Relaxed structures from a DFT study of gaseous ZnMePh; name: methyl(phenyl)zinc

They can include metastable forms and fragments. An ion may have rearranged or come apart. Learned potentials proposed many of the starting structures.

The neutral form of ZnMePh (7 C, 8 H and 1 Zn atoms, singlet), relaxed in ωB97X-D3(BJ):
16
pbc="F F F"
Zn 0.352 1.711 0.785
C 0.711 3.441 1.582
H 0.414 3.463 2.644
H 0.156 4.243 1.067
H 1.783 3.693 1.53
C -0.543 -0.138 -1.307
C -0.802 -1.384 -1.884
C -0.529 -2.553 -1.171
C 0.009 -2.467 0.114
C 0.265 -1.216 0.682
C -0.005 -0.02 -0.011
H -0.77 0.761 -1.893
H -1.221 -1.443 -2.893
H -0.733 -3.53 -1.618
H 0.229 -3.379 0.678
H 0.686 -1.183 1.693

The cation of ZnMePh (7 C, 8 H and 1 Zn atoms, charge +1, doublet), relaxed in ωB97X-D3(BJ):
16
pbc="F F F"
Zn 0.236 0.345 -1.805
C 0.859 0.275 -3.623
H 1.939 0.488 -3.656
H 0.328 1.021 -4.233
H 0.679 -0.726 -4.042
C -1.373 -0.551 0.484
C -1.173 -1.158 1.717
C -0.206 -0.637 2.598
C 0.579 0.481 2.259
C 0.393 1.101 1.03
C -0.454 0.453 0.103
H -2.163 -0.899 -0.189
H -1.79 -2.01 2.015
H -0.104 -1.076 3.595
H 1.303 0.885 2.973
H 0.947 2.009 0.772

The anion of ZnMePh (7 C, 8 H and 1 Zn atoms, charge -1, doublet), relaxed in ωB97X-D3(BJ):
16
pbc="F F F"
Zn 1.702 -1.503 -0.237
C 2.826 -1.103 -1.878
H 3.651 -1.82 -2.025
H 2.196 -1.12 -2.79
H 3.268 -0.089 -1.804
C -0.711 -0.714 1.504
C -1.816 0.067 1.864
C -2.173 1.177 1.091
C -1.411 1.491 -0.038
C -0.309 0.696 -0.38
C 0.08 -0.432 0.373
H -0.453 -1.578 2.128
H -2.404 -0.19 2.753
H -3.038 1.791 1.367
H -1.678 2.358 -0.654
H 0.27 0.969 -1.273
